Relaxed structures from a DFT study of an O vacancy near the interface of amorphous Al2O3 on amorphous InGaZnO4

They can include metastable forms and reference structures, such as a clean host or a free molecule. Learned potentials proposed many of the starting structures, and made any amorphous part.

A reaction's end (Al52Ga20H2In20O157Zn20, charge +2), relaxed in r2SCAN:
271
Lattice="11 0 0 0 11 0 0 0 25.6374" pbc="T T T"
O 7.573 9.492 0.237
Ga 8.305 3.752 0.311
O 0.275 9.925 0.256
In 2.586 3.958 0.513
Zn 6.938 0.261 0.681
Zn 3.545 0.547 0.684
O 5.701 7.2 0.659
Ga 5.704 5.316 1.07
O 8.984 5.327 1.087
In 3.582 7.524 1.091
O 1.397 7.728 1.149
In 9.409 9.093 1.056
O 5.853 3.243 1.172
In 10.958 6.148 1.162
O 3.851 5.391 1.357
O 9.092 2.664 1.615
Zn 10.995 2.907 1.643
O 3.332 9.844 1.641
O 3.094 2.202 1.667
O 0.422 0.981 1.757
Zn 1.456 9.646 1.852
O 0.938 4.485 2.194
O 5.83 0.294 2.374
O 9.636 7.545 2.543
O 8.796 10.604 2.484
Ga 5.776 2.13 2.561
O 6.408 5.583 2.864
Zn 8.455 5.809 2.93
Ga 10.368 0.321 3.089
O 4.306 7.724 3.104
Ga 2.837 2.031 3.462
Zn 8.851 2.893 3.506
O 0.389 9.737 3.513
In 4.266 9.908 3.523
O 1.044 6.727 3.737
O 7.142 2.134 3.817
O 4.59 2.716 3.888
Zn 4.965 4.73 3.93
Ga 1.331 4.886 3.987
Ga 10.716 7.985 3.981
In 7.376 10.94 4.119
O 2.921 0.403 4.282
O 9.364 4.564 4.262
Zn 2.868 7.137 4.258
In 6.054 7.352 4.277
O 1.631 3.025 4.382
O 10.1 1.468 4.508
O 6.013 9.421 4.52
O 3.202 5.211 4.598
O 7.933 6.93 5.031
Zn 1.571 10.172 5.042
O 2.947 8.843 5.141
Ga 5.76 2.47 5.452
O 6.164 4.289 5.514
O 8.722 10.07 5.525
Zn 0.129 2.96 5.666
O 10.655 8.15 5.788
O 6.655 0.965 5.939
O 0.849 4.918 5.934
In 8.283 5.019 5.951
O 5.082 6.843 6.118
In 2.799 4.083 6.405
In 9.786 0.531 6.487
O 4.17 2.375 6.568
In 8.667 8.248 6.618
Zn 0.274 6.552 6.732
O 0.86 10.754 6.774
In 3.894 8.294 6.913
Zn 2.755 0.941 6.973
O 9.767 2.605 7.069
O 1.528 2.544 7.189
Zn 5.675 5.375 7.289
O 4.219 10.404 7.282
O 9.385 6.312 7.41
O 1.757 7.679 7.622
In 6.402 10.824 7.599
O 7.436 4.378 7.77
O 7.044 8.85 7.863
Ga 0.84 9.29 7.93
O 4.045 4.509 8.114
O 8.468 0.398 8.169
In 8.082 2.524 8.502
Ga 4.415 2.642 8.495
O 6.066 1.788 8.623
O 10.142 9.036 8.632
In 0.223 3.043 8.775
Zn 8.484 5.504 9.019
O 4.181 8.319 9.033
O 3.297 1.152 9.061
Ga 3.88 10.241 9.147
O 5.989 6.103 9.202
O 1.99 9.748 9.414
Zn 2.285 7.526 9.55
O 10.926 1.172 9.669
O 9.418 3.807 9.675
In 6.265 8.13 9.657
O 1.683 3.863 10.021
O 5.561 10.36 10.034
In 9.345 10.935 10.044
Zn 1.649 0.538 10.07
Ga 4.699 5.175 10.103
Ga 10.003 7.875 10.119
O 8.324 7.059 10.236
O 4.582 3.31 10.354
O 0.516 6.895 10.381
Zn 6.037 1.322 10.562
O 7.991 1.502 10.571
O 3.266 6.313 10.705
Ga 2.929 2.98 11.156
O 9.775 9.341 11.288
In 1.175 5.263 11.569
O 2.189 1.39 11.713
In 9.099 2.838 11.705
O 5.527 5.667 11.936
Zn 7.605 6.253 11.961
Ga 4.361 7.082 12.034
O 5.724 8.384 12.002
H 3.272 9.779 12.108
Zn 5.114 10.276 12.237
O 5.171 1.193 12.27
O 10.986 3.49 12.303
O 8.197 4.54 12.448
O 2.814 4.194 12.528
O 10.03 0.974 12.67
Ga 0.702 1.689 12.734
Ga 9.798 8.974 13.087
O 8.279 7.786 13.168
Ga 2.356 9.144 13.331
O 3.285 7.444 13.407
O 0.603 8.374 13.427
Zn 4.365 4.65 13.461
O 0.437 5.632 13.526
Ga 5.977 1.94 13.708
O 7.822 2.146 13.743
H 2.404 0.494 13.792
Ga 6.684 8.42 13.8
O 1.657 10.893 13.947
O 5.913 3.748 14.041
O 6.275 10.185 14.037
Al 7.759 4.037 14.081
Al 0.063 4.019 14.161
O 0.945 2.461 14.344
Al 0.637 6.987 14.572
O 9.523 9.932 14.601
In 9.351 1.049 14.784
O 9.421 3.781 14.877
O 7.461 5.588 15.013
O 3.133 9.225 15.087
O 5.726 7.604 15.221
O 4.152 5.688 15.26
Al 3.672 7.498 15.306
O 5.326 1.407 15.393
O 1.998 6.752 15.612
O 10.216 7.232 15.567
Al 6.208 10.895 15.673
O 3.101 3.396 15.788
Al 5.835 5.698 15.831
Al 2.025 10.395 15.809
O 0.708 4.292 15.973
Al 2.471 5.047 16.049
Al 8.657 6.474 16.033
Al 1.416 2.517 16.076
Al 9.848 8.964 16.069
O 7.847 0.292 16.218
O 2.289 1.014 16.321
O 8.199 8.231 16.34
Al 4.612 2.745 16.414
O 0.485 9.66 16.381
O 10.538 1.875 16.478
Al 9.748 3.53 16.701
O 5.742 4.108 16.766
O 5.535 9.721 16.787
Al 6.541 8.212 16.956
O 8.048 2.792 17.25
O 8.91 5.132 17.184
O 3.939 7.643 17.269
O 6.643 6.392 17.369
Al 7.263 4.319 17.644
O 2.731 10.132 17.646
Al 7.894 1.126 17.782
O 2.505 5.221 17.818
O 4.301 1.956 17.944
Al 4.202 9.283 17.857
O 1.539 2.608 18.04
Al 0.97 9.575 18.118
Al 2.642 1.085 18.167
Al 2.739 6.865 18.354
O 10.309 3.511 18.491
O 6.476 0.515 18.64
Al 10.888 1.791 18.649
O 1.375 7.937 18.559
O 10.189 9.096 18.566
Al 1.165 4.315 18.66
O 6.759 8.5 18.723
O 0.901 0.221 18.816
O 9.33 0.804 18.754
O 0.115 5.743 18.885
Al 9.457 5.044 19.232
Al 7.207 6.782 19.167
O 7.471 4.742 19.342
O 8.946 6.831 19.33
Al 10.694 7.43 19.288
Al 5.125 1.511 19.484
O 4.547 9.333 19.63
Al 9.469 10.299 19.672
Al 6.379 9.963 19.811
O 3.341 0.878 19.884
O 3.464 6.732 19.956
O 1.889 4.249 20.349
O 0.46 1.928 20.438
O 5.949 6.386 20.358
O 5.997 2.799 20.461
O 7.988 10.186 20.528
Al 0.981 0.21 20.724
Al 6.151 4.62 20.807
Al 4.847 7.758 20.763
O 2.062 9.758 20.838
O 5.564 0.347 20.884
O 9.78 4.708 20.955
O 0.111 7.476 21.011
Al 3.757 10.463 20.962
Al 2.956 5.477 21.083
O 10.452 10.378 21.084
Al 1.303 3.005 21.488
O 6.203 8.78 21.459
O 4.385 4.573 21.647
Al 6.603 1.657 21.832
Al 0.063 5.786 21.837
Al 1.662 8.181 21.785
O 3.614 8.263 22.014
O 1.833 6.291 22.172
Al 7.588 9.618 22.156
O 8.269 2.344 22.26
O 7.192 4.861 22.309
Al 8.873 4.197 22.403
O 1.003 0.485 22.533
O 2.698 2.462 22.505
O 0.452 3.989 22.648
O 3.865 10.938 22.768
Al 4.145 3.374 22.931
Al 10.61 10.253 22.879
O 6.983 0.107 23.017
O 9.066 9.087 22.999
O 5.61 2.398 23.137
O 9.789 5.945 23.105
Al 2.47 0.863 23.317
O 0.773 8.873 23.284
O 5.029 6.453 23.599
Al 4.147 7.923 23.645
Al 6.584 5.773 23.712
Al 9.284 7.471 23.774
Al 5.346 10.843 23.756
Al 8.713 1.73 23.881
O 10.008 0.54 24.197
O 9.325 3.545 24.212
O 7.583 7.18 24.201
Al 0.112 3.945 24.343
O 5.364 9.136 24.257
O 4.063 3.488 24.698
O 2.836 8.067 24.784
O 2.147 0.537 24.976
Al 5.718 2.656 25.026
Al 1.05 8.41 25.023
O 6.702 4.622 25.1
O 5.198 0.821 25.248
O 7.508 1.963 25.188
O 1.012 5.159 25.224
O 10.275 7.674 25.239
Al 6.561 8.236 25.208
O 0.595 2.587 25.359
Al 0.445 0.756 25.515

A reaction's end (Al52Ga20H2In20O157Zn20, charge +2), relaxed in r2SCAN:
271
Lattice="11 0 0 0 11 0 0 0 25.6374" pbc="T T T"
O 7.566 9.491 0.236
O 0.268 9.921 0.246
Ga 8.301 3.752 0.31
In 2.577 3.954 0.518
Zn 6.934 0.259 0.686
Zn 3.539 0.551 0.685
O 5.693 7.2 0.661
Ga 5.696 5.314 1.07
O 8.975 5.328 1.084
In 3.575 7.524 1.096
O 1.39 7.727 1.145
In 9.404 9.093 1.051
O 5.846 3.241 1.177
In 10.951 6.145 1.152
O 3.843 5.391 1.356
O 9.088 2.666 1.616
Zn 10.993 2.902 1.64
O 0.412 0.975 1.749
O 3.081 2.196 1.68
O 3.325 9.86 1.664
Zn 1.449 9.65 1.84
O 0.933 4.485 2.187
O 5.831 0.296 2.385
O 9.636 7.544 2.533
O 8.789 10.602 2.481
Ga 5.786 2.131 2.569
O 6.404 5.581 2.863
Zn 8.452 5.811 2.928
Ga 10.361 0.318 3.086
O 4.3 7.729 3.104
Ga 2.844 2.027 3.476
Zn 8.859 2.894 3.508
O 0.39 9.738 3.505
In 4.257 9.913 3.545
O 1.051 6.729 3.73
O 7.15 2.137 3.829
O 4.597 2.714 3.894
Zn 4.973 4.724 3.936
Ga 1.335 4.891 3.978
Ga 10.72 7.983 3.965
In 7.372 10.938 4.126
O 2.921 0.417 4.348
O 9.379 4.57 4.253
Zn 2.871 7.138 4.265
In 6.047 7.346 4.275
O 1.634 3.037 4.375
O 10.109 1.472 4.5
O 6.014 9.412 4.518
O 3.21 5.214 4.594
O 7.936 6.926 5.012
Zn 1.55 10.145 5.052
O 2.949 8.841 5.153
Ga 5.774 2.472 5.46
O 6.178 4.292 5.519
O 8.742 10.084 5.511
Zn 0.138 2.967 5.655
O 10.662 8.159 5.77
O 6.633 0.948 5.943
O 0.859 4.935 5.935
In 8.306 5.021 5.948
O 5.085 6.843 6.129
In 2.804 4.098 6.402
In 9.795 0.547 6.487
O 4.181 2.401 6.567
In 8.669 8.253 6.581
Zn 0.291 6.576 6.727
O 0.86 10.755 6.779
Zn 2.791 0.942 6.896
In 3.909 8.304 6.925
O 9.767 2.631 7.043
O 1.543 2.544 7.172
Zn 5.695 5.373 7.294
O 4.235 10.408 7.273
O 9.405 6.337 7.399
O 1.758 7.709 7.637
In 6.415 10.845 7.639
O 7.464 4.409 7.77
O 7.068 8.852 7.841
Ga 0.855 9.326 7.974
O 4.043 4.524 8.123
O 8.464 0.424 8.158
In 8.115 2.553 8.511
Ga 4.396 2.658 8.5
O 6.082 1.867 8.618
O 10.16 9.075 8.688
In 0.238 3.07 8.751
O 3.312 1.154 9.03
Zn 8.54 5.514 9.014
O 4.207 8.351 9.055
Ga 3.909 10.269 9.141
O 5.977 6.091 9.215
O 2.015 9.773 9.444
O 10.907 1.169 9.575
Zn 2.273 7.528 9.553
In 6.303 8.111 9.624
O 9.456 3.827 9.663
Zn 1.637 0.613 9.995
O 1.682 3.896 10.005
O 5.645 10.415 9.968
In 9.353 10.922 10.02
Ga 4.654 5.173 10.078
O 8.326 7.056 10.239
Ga 9.997 7.898 10.161
O 4.534 3.313 10.381
O 0.51 6.918 10.41
Zn 6.053 1.475 10.545
O 8.034 1.513 10.583
O 3.271 6.337 10.688
Ga 2.852 3.009 11.196
O 9.726 9.353 11.333
In 1.08 5.253 11.594
O 2.212 1.357 11.678
In 9.213 2.785 11.728
H 3.395 9.911 11.797
O 5.514 5.711 11.96
Zn 7.606 6.206 11.954
Ga 4.371 7.145 11.971
O 5.773 8.417 11.96
H 3.195 10.637 11.951
Zn 5.577 10.34 12.156
O 5.262 1.2 12.263
O 0.022 3.511 12.293
O 8.193 4.486 12.419
O 2.791 4.25 12.539
O 10.116 0.953 12.74
Ga 0.919 1.259 12.993
Ga 9.727 8.963 13.136
O 8.264 7.733 13.183
O 3.302 7.654 13.311
Zn 4.389 4.668 13.407
O 0.449 8.221 13.478
O 0.38 5.59 13.581
Ga 2.108 9.042 13.565
Ga 5.987 1.967 13.732
O 7.828 2.126 13.755
Ga 6.702 8.373 13.853
O 1.598 10.755 13.912
O 5.922 3.772 14.054
Al 0.068 3.933 14.104
Al 7.79 4.025 14.071
O 6.371 10.161 14.051
O 0.976 2.422 14.362
Al 0.513 6.885 14.685
O 9.501 9.908 14.659
In 9.349 1.034 14.809
O 9.434 3.728 14.874
O 7.476 5.58 15.011
O 4.144 5.704 15.218
O 5.693 7.595 15.226
O 3.084 9.201 15.189
Al 3.679 7.509 15.338
O 5.345 1.402 15.401
O 1.999 6.745 15.562
Al 1.991 10.471 15.738
Al 6.23 10.891 15.682
O 3.113 3.403 15.796
Al 5.834 5.655 15.795
O 10.182 7.215 15.753
O 0.708 4.278 15.977
Al 2.47 5.043 16.029
Al 1.43 2.527 16.094
Al 8.581 6.487 16.128
O 7.856 0.281 16.249
Al 9.826 8.982 16.178
O 2.311 1.036 16.333
O 8.134 8.266 16.321
Al 4.606 2.728 16.422
O 0.489 9.696 16.376
O 10.55 1.862 16.508
Al 9.76 3.52 16.697
O 5.731 4.102 16.77
O 5.516 9.725 16.779
Al 6.497 8.209 16.964
O 8.896 5.096 17.202
O 8.043 2.772 17.261
O 6.674 6.384 17.335
O 3.946 7.643 17.287
Al 7.254 4.287 17.653
O 2.736 10.171 17.691
Al 7.887 1.117 17.805
O 2.501 5.234 17.802
Al 4.187 9.299 17.862
O 4.306 1.953 17.957
O 1.549 2.607 18.055
Al 0.995 9.594 18.09
Al 2.648 1.079 18.18
Al 2.731 6.868 18.361
O 10.314 3.508 18.494
O 1.366 7.948 18.539
O 10.156 9.096 18.483
Al 10.883 1.787 18.644
O 6.465 0.501 18.651
Al 1.165 4.314 18.651
O 6.726 8.479 18.726
O 0.879 0.216 18.827
O 9.321 0.806 18.772
O 0.115 5.743 18.868
Al 9.456 5.04 19.21
Al 7.195 6.767 19.166
O 7.449 4.746 19.344
O 8.938 6.832 19.289
Al 10.69 7.43 19.252
Al 5.12 1.506 19.498
O 4.54 9.335 19.639
Al 9.469 10.285 19.654
Al 6.369 9.953 19.817
O 3.336 0.889 19.906
O 3.449 6.734 19.962
O 1.881 4.253 20.346
O 0.45 1.924 20.443
O 5.934 6.382 20.359
O 5.992 2.797 20.467
O 7.989 10.155 20.516
Al 0.971 0.205 20.723
Al 6.139 4.618 20.813
Al 4.838 7.759 20.765
O 2.058 9.758 20.84
O 5.565 0.344 20.894
O 9.763 4.72 20.939
O 0.102 7.481 20.979
Al 3.75 10.465 20.968
Al 2.944 5.477 21.089
O 10.45 10.352 21.07
Al 1.292 3.006 21.483
O 6.195 8.776 21.466
O 4.371 4.57 21.654
Al 6.599 1.658 21.838
Al 0.045 5.794 21.817
Al 1.652 8.18 21.775
O 3.604 8.258 22.017
O 1.812 6.293 22.167
Al 7.583 9.616 22.154
O 8.263 2.346 22.26
O 7.184 4.86 22.311
Al 8.871 4.201 22.397
O 0.991 0.473 22.533
O 2.68 2.463 22.512
O 0.427 3.988 22.636
O 3.858 10.939 22.773
Al 4.133 3.369 22.937
Al 10.601 10.244 22.872
O 6.982 0.107 23.018
O 9.059 9.084 22.999
O 5.601 2.395 23.142
O 9.776 5.95 23.09
Al 2.458 0.859 23.316
O 0.762 8.861 23.277
O 5.021 6.453 23.602
Al 4.141 7.924 23.647
Al 6.575 5.771 23.715
Al 9.274 7.469 23.773
Al 5.343 10.844 23.757
Al 8.708 1.731 23.88
O 9.999 0.537 24.193
O 9.318 3.548 24.212
O 7.575 7.177 24.204
Al 0.107 3.941 24.336
O 5.359 9.137 24.258
O 4.054 3.482 24.704
O 2.832 8.074 24.788
O 2.141 0.534 24.977
Al 5.713 2.656 25.031
Al 1.044 8.406 25.017
O 6.691 4.619 25.101
O 7.503 1.964 25.19
O 1.008 5.155 25.216
O 10.269 7.669 25.236
Al 6.553 8.234 25.209
O 5.196 0.819 25.253
O 0.59 2.584 25.353
Al 0.436 0.753 25.508

A reaction's end (Al52Ga20H2In20O157Zn20, charge +2), relaxed in HSE06:
271
Lattice="11 0 0 0 11 0 0 0 25.6374" pbc="T T T"
O 7.59 9.466 0.246
Ga 8.297 3.735 0.309
O 0.254 9.911 0.258
In 2.605 3.969 0.483
Zn 6.894 0.231 0.581
Zn 3.556 0.542 0.631
O 5.702 7.207 0.644
Ga 5.712 5.326 1.061
O 9.005 5.306 1.071
In 10.965 6.123 1.114
In 3.584 7.516 1.059
O 1.394 7.706 1.129
In 9.411 9.063 1.085
O 5.901 3.229 1.174
O 3.86 5.399 1.318
O 3.364 9.8 1.548
O 3.098 2.214 1.59
O 9.079 2.66 1.623
Zn 10.99 2.881 1.614
O 0.423 0.954 1.756
Zn 1.492 9.648 1.806
O 0.934 4.467 2.172
O 5.817 0.278 2.251
Ga 5.876 2.077 2.541
O 9.705 7.508 2.556
O 8.878 10.497 2.6
O 6.426 5.583 2.855
Zn 8.493 5.755 2.919
Ga 10.437 0.279 3.13
O 4.351 7.73 3.074
Ga 2.935 2.013 3.378
In 4.422 9.898 3.354
Zn 8.88 2.806 3.529
O 0.49 9.704 3.52
O 7.189 1.985 3.841
O 1.142 6.681 3.759
O 4.673 2.662 3.852
Zn 5.043 4.662 3.942
Ga 1.418 4.829 3.932
Ga 10.855 7.955 3.928
O 3.075 0.349 4.095
O 1.72 2.954 4.327
O 9.308 4.508 4.262
Zn 2.968 7.1 4.279
In 6.09 7.333 4.256
In 7.54 10.879 4.262
O 6.127 9.397 4.404
O 10.131 1.407 4.55
O 3.259 5.147 4.558
Zn 1.767 10.247 4.943
O 7.939 6.892 5.056
O 2.992 8.799 5.167
Ga 5.786 2.362 5.463
O 6.198 4.183 5.516
Zn 0.162 2.835 5.602
O 8.861 10.048 5.7
O 0.882 4.773 5.845
O 10.718 8.015 5.776
In 8.23 4.949 5.938
O 6.713 0.897 6.021
O 5.108 6.804 6.079
In 2.841 3.95 6.309
O 4.207 2.28 6.549
In 8.638 8.167 6.642
Zn 0.231 6.293 6.698
O 0.923 10.624 6.69
In 9.88 0.494 6.754
In 3.98 8.292 6.897
Zn 2.815 0.878 7.033
O 1.542 2.453 7.139
O 9.76 2.591 7.075
Ga 0.58 8.9 7.246
Zn 5.636 5.342 7.318
O 4.221 10.38 7.301
O 9.395 6.206 7.357
O 1.796 7.571 7.585
In 6.488 10.81 7.722
O 7.42 4.377 7.793
O 6.982 8.768 7.771
O 3.999 4.448 7.998
O 8.487 0.384 8.365
O 10.136 8.83 8.388
In 8.082 2.533 8.54
Ga 4.429 2.668 8.511
O 6.072 1.83 8.679
In 0.243 3.044 8.712
Zn 8.52 5.478 9.009
O 4.189 8.309 8.996
O 3.36 1.122 9.056
O 10.988 1.021 9.25
O 5.935 6.078 9.242
Ga 4 10.232 9.169
Zn 2.264 7.451 9.484
In 6.279 8.1 9.602
O 9.477 3.807 9.651
O 5.748 10.32 9.858
Zn 1.667 0.679 9.969
O 1.614 3.898 10.012
Ga 10.004 7.904 10.002
O 2.267 9.765 9.988
O 8.321 7.06 10.188
In 9.455 0.172 10.341
Ga 4.722 5.208 10.274
O 4.485 3.37 10.365
O 0.492 6.899 10.354
Zn 6.09 1.246 10.586
O 7.992 1.673 10.631
O 3.279 6.378 10.74
H 2.479 9.667 10.93
Ga 2.829 3.056 11.189
O 9.767 9.321 11.204
In 1.078 5.293 11.603
O 2.186 1.42 11.666
In 9.187 2.953 11.718
O 5.505 5.744 12.016
Zn 7.639 6.312 11.969
Ga 4.322 7.16 12.092
O 5.654 8.476 12.091
O 10.165 0.94 12.268
O 5.267 1.16 12.298
O 0 3.58 12.336
H 3.275 9.825 12.257
O 2.779 4.269 12.548
O 8.192 4.594 12.471
Zn 4.983 10.309 12.571
Ga 0.873 1.246 12.932
Ga 9.778 8.983 13.026
O 8.238 7.85 13.154
O 3.221 7.506 13.447
O 0.51 8.306 13.409
Ga 2.231 9.166 13.434
Zn 4.358 4.638 13.494
O 0.385 5.638 13.576
Ga 6.066 1.924 13.732
O 7.923 2.144 13.755
Ga 6.655 8.447 13.845
O 1.462 10.791 13.94
O 5.944 3.729 14.012
Al 0.002 3.992 14.131
Al 7.757 4.087 14.097
O 6.263 10.209 14.153
O 0.595 2.284 14.401
O 9.49 10.024 14.512
Al 0.561 6.977 14.614
In 9.378 1.116 14.893
O 9.376 3.836 14.933
O 7.415 5.634 15.025
O 3.045 9.251 15.155
O 4.113 5.711 15.259
Al 3.6 7.526 15.333
O 5.677 7.633 15.251
O 5.373 1.455 15.422
O 1.942 6.757 15.633
O 10.139 7.281 15.588
O 3.065 3.391 15.734
Al 1.892 10.475 15.71
Al 5.792 5.751 15.844
Al 6.21 10.939 15.774
O 0.707 4.271 15.909
Al 2.436 5.046 16.03
Al 9.773 9.028 15.987
Al 1.344 2.529 16.087
Al 8.584 6.526 16.076
O 7.867 0.319 16.28
O 2.215 1.042 16.319
O 8.128 8.308 16.306
Al 4.579 2.773 16.408
O 0.379 9.726 16.388
O 10.471 1.915 16.598
Al 9.691 3.576 16.744
O 5.698 4.155 16.767
O 5.487 9.753 16.83
Al 6.485 8.248 16.977
O 8.877 5.177 17.209
O 8.001 2.842 17.288
O 3.897 7.663 17.274
O 6.644 6.426 17.369
Al 7.217 4.373 17.657
O 2.667 10.184 17.669
Al 7.876 1.18 17.834
O 2.463 5.231 17.8
O 4.257 1.978 17.929
Al 4.119 9.315 17.852
O 1.508 2.641 18.041
Al 0.919 9.615 18.106
Al 2.594 1.095 18.158
Al 2.683 6.879 18.342
O 10.29 3.568 18.512
O 1.34 7.973 18.54
O 6.438 0.551 18.634
O 10.171 9.133 18.626
Al 10.854 1.831 18.656
Al 1.139 4.338 18.68
O 6.724 8.514 18.736
O 0.848 0.255 18.829
O 9.291 0.865 18.817
O 0.106 5.782 18.909
Al 9.44 5.092 19.243
Al 7.188 6.811 19.19
O 8.926 6.866 19.337
Al 10.676 7.475 19.302
O 7.435 4.792 19.353
Al 5.084 1.539 19.474
O 4.508 9.36 19.623
Al 9.449 10.342 19.692
Al 6.34 9.988 19.808
O 3.312 0.909 19.875
O 3.432 6.749 19.936
O 0.446 1.96 20.441
O 5.971 2.827 20.445
O 1.882 4.268 20.352
O 5.919 6.415 20.368
O 7.954 10.201 20.514
Al 0.944 0.236 20.727
Al 4.813 7.788 20.742
Al 6.126 4.648 20.812
O 2.03 9.785 20.846
O 5.535 0.38 20.872
Al 3.72 10.494 20.939
O 9.757 4.739 20.958
O 0.092 7.5 21.022
Al 2.938 5.505 21.08
O 10.414 10.421 21.109
O 6.164 8.817 21.449
Al 1.299 3.023 21.488
O 4.364 4.597 21.647
Al 6.59 1.685 21.809
Al 0.045 5.804 21.832
Al 1.64 8.2 21.786
O 3.586 8.262 22.005
Al 7.57 9.631 22.137
O 8.255 2.364 22.242
O 1.81 6.307 22.166
O 7.176 4.877 22.308
Al 8.86 4.219 22.402
O 0.979 0.512 22.532
O 2.686 2.479 22.515
O 0.432 4 22.636
O 3.838 10.947 22.742
Al 4.141 3.387 22.92
Al 10.589 10.267 22.885
O 6.973 0.124 22.99
O 9.039 9.092 22.988
O 5.607 2.422 23.115
O 9.776 5.956 23.103
Al 2.45 0.871 23.306
O 0.75 8.889 23.286
O 5.027 6.476 23.605
Al 4.138 7.938 23.631
Al 6.573 5.782 23.714
Al 5.332 10.852 23.696
Al 9.273 7.483 23.765
Al 8.705 1.74 23.853
O 9.982 0.534 24.189
O 9.312 3.548 24.199
O 7.577 7.184 24.191
O 5.362 9.154 24.24
Al 0.1 3.918 24.326
O 4.078 3.505 24.684
O 2.822 8.06 24.765
O 2.124 0.521 24.958
Al 5.724 2.667 25.007
Al 1.038 8.409 25.013
O 6.698 4.631 25.101
O 5.188 0.834 25.18
O 7.505 1.964 25.162
O 1.019 5.115 25.209
O 10.266 7.67 25.235
Al 6.556 8.239 25.188
O 0.555 2.557 25.34
Al 0.426 0.737 25.503
